Relaxed structures from a DFT study of the intrinsic stacking fault on (111) in a random zinc-blende ZnSe0.5S0.5 alloy

They can include metastable forms and reference structures, such as a clean host or a free molecule. Learned potentials proposed many of the starting structures, and made any amorphous part.

The alloy (36 S, 36 Se and 72 Zn atoms), relaxed in r2SCAN:
144
Lattice="11.7238 -6.7687 0 0 13.5375 0 1.954 1.1281 19.165" pbc="T T T"
Zn 11.711 -2.365 0.345
Zn 7.869 -2.264 0.317
Zn 1.871 1.135 0.335
Zn 9.783 7.902 0.327
Zn 5.914 1.089 0.434
Zn 9.691 1.111 0.381
Zn 3.804 4.449 0.448
Zn 7.778 4.616 0.42
Zn 11.714 4.597 0.439
Zn 1.952 7.909 0.433
Zn 5.959 7.951 0.442
Zn 4.023 11.229 0.444
Se 11.752 -2.283 2.8
Se 7.798 -2.247 2.769
Se 1.957 1.103 2.77
S 5.847 1.142 2.77
Se 9.737 1.165 2.818
S 3.92 4.507 2.794
S 7.773 4.529 2.757
S 11.717 4.512 2.784
S 5.868 7.908 2.794
Se 9.765 7.866 2.774
S 3.939 11.265 2.789
Se 2.001 7.918 2.864
Zn 3.958 2.281 3.536
Zn 7.71 2.317 3.545
Zn 9.742 5.547 3.535
Zn 5.856 5.66 3.495
Zn 1.969 12.32 3.527
Zn 5.795 -1.063 3.555
Zn 11.73 2.326 3.633
Zn 7.768 8.991 3.617
Zn 4.007 9.079 3.644
Zn 11.728 -4.546 3.706
Zn 9.78 -1.13 3.666
Zn 2.028 5.602 3.661
Se 5.847 5.684 5.948
S 11.717 -4.486 6.044
S 9.824 -1.16 6.005
Se 5.868 -1.136 6.001
Se 7.806 2.242 5.994
S 11.751 2.216 5.98
Se 3.874 2.255 5.989
Se 9.761 5.638 5.979
S 1.922 5.659 6.008
S 3.916 9.036 6.004
S 7.837 9.046 5.958
Se 1.956 12.391 5.979
Zn 7.895 -2.283 6.729
Zn 9.835 1.077 6.723
Zn 5.889 7.997 6.737
Zn 11.744 -2.26 6.802
Zn 11.722 4.415 6.763
Zn 3.838 4.562 6.759
Zn 1.975 7.898 6.751
Zn 9.764 7.969 6.754
Zn 1.876 1.144 6.872
Zn 5.837 1.131 6.922
Zn 7.791 4.514 6.872
Zn 3.909 11.222 6.864
S 1.961 7.895 9.12
S 11.759 -2.281 9.163
Se 7.795 -2.241 9.178
S 1.963 1.141 9.231
Se 9.754 1.118 9.171
Se 3.894 4.485 9.192
S 7.807 4.473 9.21
Se 11.76 4.51 9.193
Se 5.866 7.922 9.178
Se 9.803 7.913 9.205
S 3.888 11.316 9.211
S 5.826 1.133 9.264
Zn 9.849 -1.19 9.948
Zn 11.784 2.204 9.95
Zn 1.903 5.688 9.921
Zn 3.835 9.071 9.914
Zn 5.796 -1.093 10.011
Zn 7.747 2.267 10.03
Zn 5.91 5.611 9.952
Zn 9.719 5.588 9.969
Zn 2.004 12.471 10.019
Zn 11.807 -4.475 10.05
Zn 3.889 2.196 10.05
Zn 7.834 9.044 10.084
Se 3.922 9.08 12.347
S 11.753 -4.517 12.41
Se 9.747 -1.18 12.381
S 5.825 -1.093 12.361
S 3.898 2.216 12.408
S 7.762 2.244 12.384
Se 11.706 2.271 12.384
Se 1.939 5.592 12.363
Se 5.889 5.607 12.384
Se 9.793 5.642 12.405
S 7.853 9.06 12.416
S 1.981 12.483 12.373
Zn 7.746 0.017 13.107
Zn 3.905 6.78 13.15
Zn 5.947 10.228 13.119
Zn 1.948 10.275 13.138
Zn 9.81 -3.469 13.245
Zn 3.909 0.001 13.185
Zn 11.71 -0.011 13.208
Zn 1.971 3.294 13.227
Zn 5.827 3.298 13.207
Zn 9.665 3.336 13.223
Zn 11.797 6.812 13.196
Zn 7.826 6.855 13.171
S 3.875 0.046 15.537
S 9.82 -3.422 15.601
Se 7.809 -0.001 15.558
Se 11.693 -0.028 15.628
S 1.962 3.324 15.585
S 5.825 3.343 15.556
S 9.728 3.387 15.57
Se 3.911 6.722 15.582
Se 7.862 6.76 15.597
S 11.736 6.811 15.557
Se 1.925 10.226 15.566
Se 5.896 10.192 15.564
Zn 5.794 1.132 16.323
Zn 7.766 4.424 16.32
Zn 11.613 4.594 16.304
Zn 3.919 11.398 16.347
Zn 11.759 -2.355 16.383
Zn 7.924 -2.294 16.425
Zn 1.946 1.102 16.365
Zn 9.743 1.212 16.428
Zn 3.896 4.408 16.381
Zn 1.955 7.924 16.365
Zn 5.873 7.901 16.396
Zn 9.849 7.921 16.419
S 11.729 -2.295 18.728
S 1.925 1.139 18.72
S 3.877 4.471 18.735
S 7.89 -2.265 18.775
Se 5.857 1.111 18.763
S 9.756 1.108 18.769
Se 7.788 4.504 18.768
Se 11.688 4.557 18.751
Se 1.935 7.868 18.791
Se 5.904 7.894 18.826
S 9.795 7.942 18.771
Se 3.927 11.328 18.784

The alloy (36 S, 36 Se and 72 Zn atoms), relaxed in r2SCAN:
144
Lattice="11.7238 -6.7687 0 0 13.5375 0 -1.954 1.1281 19.1649" pbc="T T T"
Zn 9.779 -5.635 0.327
Zn 7.871 -2.269 0.314
Zn 1.869 1.134 0.336
Zn 4.019 -2.304 0.44
Zn 5.913 1.089 0.439
Zn 9.694 1.107 0.374
Zn -0.016 4.402 0.357
Zn 3.806 4.452 0.433
Zn 7.78 4.618 0.431
Zn 1.944 7.911 0.436
Zn 5.965 7.953 0.439
Zn -0.014 11.363 0.436
S 3.933 -2.266 2.785
Se 7.808 -2.262 2.766
Se 1.954 1.101 2.77
S 5.845 1.143 2.775
Se 9.75 1.161 2.81
Se 0.023 4.483 2.814
S 3.925 4.508 2.775
S 7.778 4.538 2.77
S 5.887 7.907 2.791
Se 9.754 7.868 2.775
S -0.011 11.277 2.782
Se 1.988 7.92 2.867
Zn 5.81 -1.076 3.536
Zn 3.949 2.291 3.53
Zn 7.726 2.313 3.525
Zn 9.756 5.558 3.545
Zn 5.846 5.663 3.498
Zn 1.956 12.318 3.531
Zn 2.04 5.595 3.648
Zn 4.015 9.072 3.602
Zn 9.769 -1.123 3.677
Zn -0.007 2.209 3.707
Zn 7.774 8.991 3.659
Zn -0.004 9.105 3.661
S 3.932 9.016 5.949
S 7.846 -4.495 6.012
Se 5.893 -1.168 5.977
S 9.803 -1.143 6.019
Se 7.834 2.241 5.967
S -0.029 2.264 6.043
Se 3.847 2.279 5.984
S 1.945 5.648 5.991
Se 5.817 5.69 5.954
Se 9.792 5.663 5.991
S 0.016 9.009 6.016
Se 1.929 12.384 5.986
Zn 0.021 4.51 6.715
Zn 1.988 7.9 6.681
Zn 7.906 -2.29 6.813
Zn 5.832 1.126 6.796
Zn 9.84 1.081 6.79
Zn 7.796 4.533 6.777
Zn 3.838 4.562 6.849
Zn 5.881 8 6.764
Zn 3.904 11.197 6.768
Zn 9.764 -5.572 6.856
Zn 1.863 1.142 6.87
Zn -0.013 11.199 6.871
S 9.781 1.118 9.146
Se 1.962 7.909 9.141
S 9.789 -5.618 9.222
S 7.86 -2.285 9.171
S 1.909 1.132 9.229
Se 5.831 1.123 9.223
Se 0 4.478 9.162
S 3.897 4.48 9.193
Se 7.848 4.527 9.205
Se 5.903 7.923 9.211
S -0.025 11.312 9.214
Se 3.873 11.289 9.204
Zn 5.94 -1.202 9.949
Zn 9.735 -1.095 9.922
Zn 7.879 2.215 9.949
Zn 2.002 5.612 9.948
Zn -0.058 9.063 9.911
Zn -0.011 2.2 10.048
Zn 3.814 2.277 10.029
Zn 5.802 5.596 9.972
Zn 9.821 5.713 10.019
Zn 1.876 12.453 10.01
Zn 7.91 -4.476 10.057
Zn 3.917 9.029 10.084
Se 0.02 9.08 12.344
S 7.847 -4.52 12.414
Se 5.84 -1.185 12.384
Se 9.761 -1.182 12.364
S 1.914 -1.087 12.361
S -0.008 2.219 12.404
S 3.844 2.249 12.384
Se 7.801 2.275 12.386
Se 1.979 5.608 12.379
Se 5.879 5.643 12.407
S 9.798 5.718 12.373
S 3.942 9.055 12.416
Zn 3.839 0.02 13.104
Zn 9.769 3.508 13.134
Zn 2.041 10.233 13.117
Zn 9.788 -3.478 13.23
Zn 0.001 0.006 13.188
Zn 7.805 -0.012 13.201
Zn 1.915 3.303 13.212
Zn 5.754 3.334 13.22
Zn -0.001 6.781 13.151
Zn 7.887 6.808 13.197
Zn 3.913 6.854 13.176
Zn 5.901 10.064 13.244
S -0.032 0.049 15.538
S 9.779 -3.447 15.586
Se 3.902 0.001 15.556
Se 7.788 -0.03 15.624
S 1.918 3.347 15.559
S 5.821 3.385 15.569
Se 9.744 3.457 15.563
Se 0.008 6.722 15.583
Se 3.953 6.759 15.601
S 7.829 6.808 15.557
S 5.913 10.112 15.601
Se 1.99 10.196 15.562
Zn 1.888 1.134 16.323
Zn 3.862 4.423 16.322
Zn 7.706 4.591 16.303
Zn 0.012 11.399 16.346
Zn 7.853 -2.356 16.38
Zn 4.018 -2.292 16.424
Zn 5.838 1.21 16.429
Zn 9.773 1.153 16.361
Zn -0.013 4.41 16.384
Zn 1.966 7.907 16.399
Zn 5.942 7.918 16.418
Zn 9.761 7.87 16.367
S 7.823 -2.297 18.726
S -0.034 4.471 18.737
S 9.738 7.907 18.723
S 3.98 -2.264 18.774
Se 1.948 1.115 18.762
S 5.846 1.105 18.771
Se 9.752 1.092 18.787
Se 3.884 4.504 18.77
Se 7.776 4.555 18.751
Se 1.994 7.902 18.828
S 5.887 7.939 18.769
Se 0.016 11.328 18.783

The alloy (36 S, 36 Se and 72 Zn atoms), relaxed in r2SCAN:
144
Lattice="11.7238 -6.7687 0 0 13.5375 0 0 -2.2562 19.1649" pbc="T T T"
Zn 9.778 -5.637 0.326
Zn 11.712 -2.366 0.345
Zn 7.869 -2.268 0.32
Zn 1.869 1.132 0.347
Zn 4.021 -2.309 0.44
Zn 5.916 1.087 0.429
Zn 9.695 1.111 0.382
Zn 3.801 4.452 0.44
Zn 7.781 4.617 0.424
Zn 11.71 4.595 0.433
Zn 1.95 7.91 0.438
Zn 5.959 7.955 0.441
Se 9.755 -5.674 2.773
S 3.936 -2.275 2.784
Se 7.798 -2.255 2.774
Se 1.953 1.098 2.783
S 5.851 1.139 2.763
Se 9.749 1.171 2.819
Se 0.032 4.49 2.8
S 3.915 4.514 2.783
S 7.781 4.533 2.762
S 11.714 4.509 2.777
S 5.869 7.917 2.793
Se 1.995 7.924 2.87
Zn 1.963 -1.236 3.528
Zn 5.792 -1.069 3.546
Zn 3.964 2.289 3.519
Zn 7.715 2.314 3.536
Zn 9.757 5.55 3.547
Zn 5.853 5.667 3.473
Zn 7.769 -4.552 3.643
Zn 4.003 9.079 3.647
Zn 11.711 -4.543 3.698
Zn 9.779 -1.126 3.656
Zn 2.03 5.61 3.668
Zn 0.009 9.108 3.659
Se 5.841 5.694 5.92
S 7.838 -4.506 5.99
S 11.686 -4.479 6.033
Se 1.943 -1.194 5.982
Se 5.858 -1.157 5.992
S 9.818 -1.149 5.993
Se 7.817 2.242 5.982
Se 3.886 2.271 5.967
Se 9.795 5.639 5.995
S 1.924 5.675 6.018
S 0.036 9.015 6.011
S 3.909 9.033 6.007
Zn 7.898 -2.28 6.725
Zn 1.87 1.127 6.738
Zn 9.852 1.084 6.716
Zn 5.869 7.989 6.748
Zn 9.762 -5.589 6.817
Zn 0.015 4.522 6.782
Zn 7.791 4.535 6.808
Zn 3.847 4.578 6.76
Zn 1.973 7.914 6.786
Zn 3.907 -2.329 6.889
Zn 5.845 1.114 6.88
Zn 11.717 4.421 6.897
S 0.008 4.511 9.14
S 9.795 -5.659 9.173
S 3.879 -2.261 9.241
Se 7.806 -2.262 9.172
Se 1.935 1.087 9.178
S 5.857 1.083 9.215
Se 9.821 1.134 9.162
Se 3.9 4.529 9.195
Se 7.845 4.524 9.244
S 1.941 7.945 9.16
Se 5.832 7.928 9.19
S 0.018 11.28 9.247
Zn 11.675 -4.471 9.923
Zn 9.832 -1.166 9.946
Zn 1.88 5.708 9.904
Zn 7.891 -4.567 9.961
Zn 1.947 -1.198 10.046
Zn 5.792 -1.126 10.025
Zn 3.949 2.212 9.951
Zn 7.776 2.19 9.972
Zn 9.859 5.678 10.048
Zn 0.061 9.073 10.023
Zn 3.83 9.064 10.018
Zn 5.868 5.665 10.081
Se 1.966 5.704 12.34
Se 7.791 -4.564 12.39
Se 11.712 -4.562 12.365
S 1.949 -1.17 12.405
S 5.805 -1.144 12.381
Se 9.75 -1.11 12.381
Se 3.935 2.219 12.383
Se 7.842 2.25 12.407
S 9.804 5.635 12.411
S 5.896 5.678 12.416
S 0.028 9.093 12.374
S 3.864 9.06 12.364
Zn 5.787 -3.368 13.11
Zn 11.716 0.119 13.143
Zn 1.954 3.401 13.143
Zn 3.991 6.844 13.121
Zn 9.758 -3.393 13.205
Zn 0.022 -0.092 13.227
Zn 3.874 -0.088 13.209
Zn 7.707 -0.054 13.226
Zn 9.845 3.426 13.194
Zn 5.874 3.47 13.163
Zn 7.858 6.681 13.243
Zn 1.952 10.155 13.189
S 1.92 10.202 15.539
Se 5.854 -3.382 15.56
Se 9.742 -3.411 15.626
S 0.01 -0.059 15.585
S 3.873 -0.04 15.557
S 7.773 0.001 15.572
Se 11.694 0.073 15.569
Se 1.961 3.34 15.578
Se 5.909 3.377 15.593
S 9.783 3.428 15.556
S 7.868 6.731 15.6
Se 3.942 6.81 15.565
Zn 3.838 -2.251 16.326
Zn 5.813 1.042 16.321
Zn 9.657 1.21 16.302
Zn 1.965 8.015 16.347
Zn 9.807 -5.738 16.382
Zn 7.792 -2.174 16.431
Zn 1.944 1.026 16.38
Zn 0.004 4.538 16.365
Zn 3.921 4.519 16.395
Zn 7.895 4.536 16.417
Zn 11.715 4.488 16.368
Zn 5.972 7.861 16.423
S 9.775 -5.681 18.728
S 1.923 1.081 18.735
Se 9.731 1.17 18.749
S 11.693 4.523 18.723
Se 3.9 -2.273 18.765
S 7.805 -2.28 18.771
Se 11.707 -2.287 18.791
Se 5.835 1.12 18.77
Se 3.948 4.514 18.825
S 7.837 4.556 18.769
Se 1.971 7.942 18.783
S 5.936 7.889 18.772

The alloy (36 S, 36 Se and 72 Zn atoms), relaxed in r2SCAN:
144
Lattice="11.7238 -6.7687 0 0 13.5375 0 -1.954 1.1281 19.1645" pbc="T T T"
Zn 9.779 -5.634 0.315
Zn 7.872 -2.265 0.319
Zn -0.016 4.399 0.347
Zn 4.017 -2.307 0.439
Zn 1.869 1.131 0.358
Zn 5.918 1.091 0.425
Zn 9.696 1.108 0.395
Zn 3.806 4.45 0.443
Zn 7.782 4.62 0.415
Zn 1.947 7.907 0.426
Zn 5.962 7.951 0.446
Zn -0.006 11.36 0.445
Se 7.798 -2.251 2.771
Se 1.954 1.105 2.795
S 5.854 1.147 2.761
Se 9.75 1.162 2.833
Se 0.018 4.48 2.802
S 3.921 4.509 2.786
S 7.783 4.543 2.754
S 5.872 7.906 2.799
Se 9.752 7.875 2.761
S 0.002 11.275 2.79
S 3.927 11.265 2.784
Se 1.99 7.914 2.856
Zn 5.79 -1.066 3.527
Zn 3.968 2.288 3.527
Zn 7.722 2.327 3.523
Zn 9.763 5.563 3.52
Zn 5.855 5.657 3.491
Zn 1.966 12.319 3.547
Zn 2.023 5.597 3.639
Zn 7.765 8.993 3.634
Zn 3.998 9.071 3.615
Zn 9.773 -1.134 3.675
Zn -0.018 2.217 3.706
Zn 0.013 9.096 3.659
Se 5.841 5.672 5.943
S 7.833 -4.486 5.976
Se 5.857 -1.154 5.962
S 9.814 -1.171 6.013
S -0.043 2.276 6.038
Se 3.884 2.274 5.975
Se 7.823 2.272 5.962
S 1.92 5.647 5.977
Se 9.795 5.664 5.956
S 0.046 8.997 6.009
S 3.904 9.023 5.964
Se 1.946 12.377 6.004
Zn 7.892 -0.047 6.717
Zn 1.872 3.43 6.742
Zn 3.823 6.807 6.711
Zn 5.859 10.059 6.733
Zn 9.752 -3.394 6.818
Zn 9.862 3.364 6.752
Zn -0.002 6.76 6.752
Zn 7.819 6.851 6.755
Zn 1.98 10.077 6.832
Zn 3.907 0.002 6.875
Zn 0.01 0.077 6.859
Zn 5.851 3.404 6.869
S -0.008 6.763 9.114
S 9.783 -3.41 9.187
S 0.03 0.015 9.215
S 3.87 0.015 9.22
Se 7.829 -0.004 9.154
Se 1.921 3.348 9.186
S 5.822 3.369 9.205
Se 9.807 3.403 9.185
Se 3.878 6.788 9.159
Se 7.846 6.792 9.201
Se 5.868 10.139 9.176
S 1.97 10.17 9.19
Zn 9.84 -1.176 9.92
Zn 5.795 -1.096 9.937
Zn 7.765 2.301 9.944
Zn 1.872 5.658 9.938
Zn 0.078 8.97 9.913
Zn -0.066 2.213 10.041
Zn 3.934 2.229 10.031
Zn 5.857 5.583 9.966
Zn 9.859 5.691 10.037
Zn 3.861 9.067 10.043
Zn 1.944 12.413 9.979
Zn 7.876 -4.46 10.085
S 1.928 -1.098 12.344
S 7.844 -4.518 12.438
Se 5.817 -1.165 12.377
Se 9.781 -1.196 12.367
S -0.019 2.213 12.401
S 3.863 2.242 12.39
Se 7.779 2.29 12.381
Se 1.963 5.611 12.373
Se 5.889 5.643 12.406
S 9.802 5.709 12.387
Se 0.044 9.056 12.353
S 3.939 9.067 12.386
Zn 3.83 0.023 13.133
Zn 9.778 3.49 13.116
Zn 3.91 6.861 13.142
Zn 2.048 10.23 13.128
Zn 0.012 -0.004 13.176
Zn 7.808 -0.011 13.163
Zn 1.915 3.299 13.187
Zn 5.751 3.343 13.25
Zn 0.002 6.772 13.193
Zn 7.891 6.805 13.211
Zn 5.891 10.076 13.231
Zn 9.79 -3.481 13.251
S -0.029 0.047 15.531
S 1.917 3.345 15.544
S 9.779 -3.449 15.601
Se 3.897 0.004 15.576
Se 7.787 -0.028 15.595
S 5.82 3.391 15.588
Se 9.744 3.451 15.55
Se 0.005 6.719 15.612
Se 3.952 6.763 15.575
S 7.831 6.808 15.569
S 5.908 10.119 15.591
Se 1.994 10.196 15.568
Zn 1.881 1.139 16.329
Zn 3.853 4.431 16.316
Zn 7.715 4.589 16.309
Zn 0.009 11.397 16.339
Zn 4.019 -2.292 16.433
Zn 7.848 -2.35 16.372
Zn 5.846 1.208 16.427
Zn 9.762 1.154 16.363
Zn -0.008 4.401 16.392
Zn 1.974 7.905 16.398
Zn 5.937 7.922 16.407
Zn 9.767 7.865 16.373
S 7.819 -2.294 18.717
S -0.03 4.463 18.745
S 9.744 7.903 18.73
S 3.983 -2.265 18.781
Se 1.946 1.116 18.768
S 5.855 1.106 18.77
Se 9.747 1.093 18.788
Se 3.881 4.508 18.763
Se 7.784 4.552 18.757
Se 1.999 7.897 18.827
S 5.884 7.943 18.76
Se 0.017 11.325 18.776

The alloy (36 S, 36 Se and 72 Zn atoms), relaxed in r2SCAN:
144
Lattice="11.7238 -6.7687 0 0 13.5375 0 0 -2.2562 19.1653" pbc="T T T"
Zn 9.776 -5.633 0.318
Zn 7.873 -2.266 0.317
Zn 11.706 -2.369 0.35
Zn 4.018 -2.308 0.437
Zn 1.871 1.132 0.356
Zn 5.918 1.093 0.427
Zn 9.698 1.11 0.393
Zn 3.804 4.449 0.441
Zn 7.778 4.621 0.416
Zn 11.718 4.593 0.44
Zn 1.949 7.912 0.428
Zn 5.959 7.952 0.442
Se 9.747 -5.666 2.764
S 3.931 -2.276 2.782
Se 7.804 -2.254 2.77
Se 1.96 1.102 2.793
S 5.859 1.147 2.762
Se 9.753 1.165 2.831
Se 0.019 4.479 2.806
S 3.917 4.505 2.785
S 7.78 4.539 2.754
S 5.868 7.906 2.797
S 0.004 11.274 2.786
Se 1.99 7.918 2.857
Zn 1.97 -1.222 3.543
Zn 5.796 -1.067 3.517
Zn 3.973 2.285 3.533
Zn 7.726 2.326 3.53
Zn 9.763 5.557 3.515
Zn 5.851 5.656 3.483
Zn 7.758 -4.547 3.638
Zn 2.023 5.602 3.639
Zn 3.997 9.071 3.624
Zn 11.707 -4.558 3.696
Zn 9.776 -1.127 3.676
Zn 0.014 9.098 3.661
Se 5.862 -1.152 5.949
Se 5.836 5.672 5.933
S 7.82 -4.488 5.982
S 11.683 -4.501 6.025
Se 1.95 -1.17 6
S 9.814 -1.153 6.015
Se 3.897 2.269 5.982
Se 7.831 2.272 5.971
S 1.918 5.661 5.977
Se 9.794 5.652 5.951
S 0.046 8.998 6.012
S 3.897 9.025 5.975
Zn 5.846 -3.464 6.74
Zn 7.882 -0.047 6.731
Zn 1.874 3.438 6.71
Zn 3.83 6.807 6.72
Zn 7.818 6.837 6.745
Zn 9.752 -3.383 6.779
Zn 11.723 0.003 6.773
Zn 0.012 0.062 6.845
Zn 9.869 3.359 6.771
Zn 3.912 -0.015 6.874
Zn 5.866 3.415 6.875
Zn 1.968 10.073 6.852
S 9.785 -3.384 9.135
S 11.713 0.022 9.142
Se 1.927 3.368 9.144
Se 5.838 -3.367 9.185
S 0.031 -0.016 9.199
S 3.874 -0.016 9.218
Se 7.801 -0.007 9.171
S 5.853 3.391 9.212
Se 9.819 3.392 9.208
Se 3.898 6.785 9.17
Se 7.855 6.758 9.189
S 1.945 10.161 9.214
Zn 11.656 -4.565 9.925
Zn 9.828 -1.16 9.912
Zn 3.946 2.219 9.924
Zn 1.875 5.668 9.929
Zn 7.874 -4.465 9.956
Zn 1.945 -1.135 10.007
Zn 5.788 -1.083 10.045
Zn 7.782 2.295 9.967
Zn 5.868 5.596 10.034
Zn 0.069 8.984 10.023
Zn 3.84 9.065 10.047
Zn 9.865 5.676 10.068
Se 11.706 -4.582 12.371
Se 7.787 -4.543 12.389
S 1.944 -1.167 12.379
S 5.802 -1.129 12.4
Se 9.751 -1.108 12.358
Se 3.932 2.222 12.365
Se 7.84 2.27 12.407
S 9.803 5.627 12.427
Se 1.972 5.689 12.364
S 5.9 5.671 12.382
S 0.031 9.074 12.378
S 3.875 9.065 12.389
Zn 5.792 -3.352 13.131
Zn 4.002 6.838 13.117
Zn 9.761 -3.387 13.201
Zn 0.022 -0.103 13.239
Zn 3.862 -0.081 13.207
Zn 7.715 -0.041 13.218
Zn 11.717 0.104 13.151
Zn 1.949 3.385 13.151
Zn 9.85 3.416 13.205
Zn 5.865 3.475 13.164
Zn 7.853 6.687 13.224
Zn 1.95 10.157 13.178
S 1.919 10.204 15.533
Se 5.856 -3.379 15.577
Se 9.743 -3.409 15.622
S 0.011 -0.066 15.593
S 3.868 -0.039 15.555
S 7.778 0.004 15.567
Se 11.693 0.067 15.574
Se 1.96 3.331 15.584
Se 5.905 3.376 15.589
S 9.786 3.423 15.565
S 7.864 6.733 15.586
Se 3.948 6.806 15.561
Zn 3.835 -2.249 16.328
Zn 5.813 1.04 16.312
Zn 9.66 1.208 16.313
Zn 1.968 8.015 16.335
Zn 9.804 -5.739 16.371
Zn 7.797 -2.169 16.433
Zn 1.942 1.021 16.391
Zn 0.005 4.533 16.369
Zn 3.919 4.517 16.396
Zn 7.893 4.538 16.407
Zn 11.717 4.483 16.377
Zn 5.973 7.859 16.427
S 9.774 -5.68 18.718
S 1.921 1.081 18.744
S 11.696 4.523 18.732
Se 3.901 -2.268 18.768
S 7.809 -2.275 18.774
Se 11.705 -2.291 18.794
Se 5.835 1.122 18.76
Se 9.734 1.171 18.759
Se 3.948 4.512 18.826
S 7.836 4.559 18.761
Se 1.973 7.944 18.773
S 5.937 7.889 18.777

The alloy (36 S, 36 Se and 72 Zn atoms), relaxed in r2SCAN:
144
Lattice="11.7238 -6.7687 0 0 13.5375 0 1.954 1.1281 19.1646" pbc="T T T"
Zn 11.705 -2.368 0.349
Zn 7.871 -2.264 0.318
Zn 9.778 7.902 0.319
Zn 1.871 1.133 0.354
Zn 5.912 1.092 0.424
Zn 9.695 1.106 0.394
Zn 3.804 4.448 0.438
Zn 7.78 4.62 0.42
Zn 11.719 4.592 0.442
Zn 1.949 7.908 0.426
Zn 5.96 7.95 0.446
Zn 4.018 11.23 0.441
Se 11.737 -2.285 2.804
Se 7.799 -2.25 2.77
Se 1.959 1.108 2.792
S 5.852 1.148 2.759
Se 9.75 1.161 2.832
S 3.92 4.507 2.782
S 7.786 4.54 2.757
S 11.73 4.507 2.789
S 5.873 7.904 2.8
Se 9.753 7.872 2.765
S 3.933 11.266 2.785
Se 1.994 7.915 2.856
Zn 5.794 -1.062 3.528
Zn 3.97 2.289 3.536
Zn 7.721 2.324 3.522
Zn 9.767 5.559 3.523
Zn 5.855 5.652 3.489
Zn 1.972 12.322 3.542
Zn 2.022 5.595 3.633
Zn 7.765 8.994 3.632
Zn 4.001 9.072 3.62
Zn 11.709 -4.55 3.699
Zn 9.769 -1.13 3.685
Zn 11.738 2.327 3.653
Se 5.84 5.659 5.94
S 11.685 -4.49 6.031
S 9.804 -1.164 6.025
Se 5.861 -1.144 5.963
S 11.764 2.224 6.002
Se 3.89 2.272 5.986
Se 7.816 2.264 5.961
S 1.914 5.642 5.97
Se 9.798 5.657 5.96
S 3.906 9.027 5.969
S 7.832 9.057 5.974
Se 1.955 12.383 5.998
Zn 9.85 3.349 6.747
Zn 1.875 3.428 6.745
Zn 3.82 6.8 6.689
Zn 7.814 6.852 6.737
Zn 5.862 10.075 6.733
Zn 9.757 -3.392 6.81
Zn 7.885 -0.041 6.753
Zn 11.722 -0.01 6.754
Zn 11.742 6.85 6.845
Zn 1.967 10.082 6.818
Zn 3.914 -0.001 6.891
Zn 5.86 3.395 6.891
S 11.718 -0.007 9.117
Se 3.87 6.77 9.131
S 9.802 -3.406 9.176
S 3.881 0.009 9.238
Se 7.819 0.008 9.198
Se 1.932 3.343 9.191
S 5.842 3.351 9.232
Se 9.784 3.374 9.179
Se 7.841 6.795 9.179
S 11.767 6.792 9.199
S 1.938 10.181 9.173
Se 5.872 10.175 9.177
Zn 9.841 -1.176 9.919
Zn 11.785 2.2 9.92
Zn 5.852 5.581 9.944
Zn 1.87 5.652 9.945
Zn 3.845 9.066 9.942
Zn 5.793 -1.079 10.03
Zn 3.94 2.222 10.046
Zn 9.869 5.675 9.955
Zn 7.887 9.087 10.042
Zn 1.947 12.419 9.987
Zn 11.667 -4.557 10.051
Zn 7.771 2.3 10.057
S 11.729 -4.54 12.415
Se 9.747 -1.178 12.362
S 5.828 -1.085 12.378
S 3.904 2.217 12.405
S 7.762 2.255 12.408
Se 11.707 2.268 12.364
Se 1.938 5.582 12.384
Se 5.88 5.606 12.38
Se 9.811 5.65 12.398
Se 3.931 9.079 12.373
S 7.865 9.074 12.386
S 1.967 12.47 12.354
Zn 7.754 0.023 13.116
Zn 7.831 6.864 13.136
Zn 5.961 10.231 13.118
Zn 1.945 10.269 13.138
Zn 9.808 -3.463 13.25
Zn 3.897 -0.004 13.171
Zn 11.706 -0.011 13.204
Zn 1.959 3.277 13.215
Zn 5.823 3.304 13.222
Zn 9.676 3.343 13.22
Zn 3.903 6.776 13.168
Zn 11.8 6.8 13.224
S 3.871 0.046 15.528
S 9.819 -3.419 15.601
Se 7.812 0.003 15.566
Se 11.692 -0.026 15.623
S 1.959 3.316 15.579
S 5.824 3.346 15.566
S 9.733 3.392 15.569
Se 3.914 6.719 15.596
Se 7.863 6.763 15.571
S 11.741 6.808 15.576
Se 1.924 10.225 15.564
Se 5.905 10.193 15.563
Zn 5.79 1.13 16.32
Zn 7.77 4.431 16.312
Zn 11.616 4.59 16.317
Zn 3.922 11.397 16.337
Zn 11.762 -2.355 16.376
Zn 7.926 -2.291 16.433
Zn 1.951 1.101 16.377
Zn 9.747 1.217 16.432
Zn 3.889 4.403 16.386
Zn 1.954 7.922 16.364
Zn 5.881 7.901 16.393
Zn 9.845 7.921 16.411
S 11.727 -2.296 18.721
S 1.927 1.137 18.731
S 3.872 4.465 18.741
S 7.889 -2.265 18.781
Se 5.852 1.112 18.762
S 9.758 1.109 18.772
Se 7.791 4.508 18.76
Se 11.689 4.552 18.762
Se 1.932 7.863 18.789
Se 5.905 7.896 18.823
S 9.79 7.941 18.764
Se 3.927 11.326 18.775
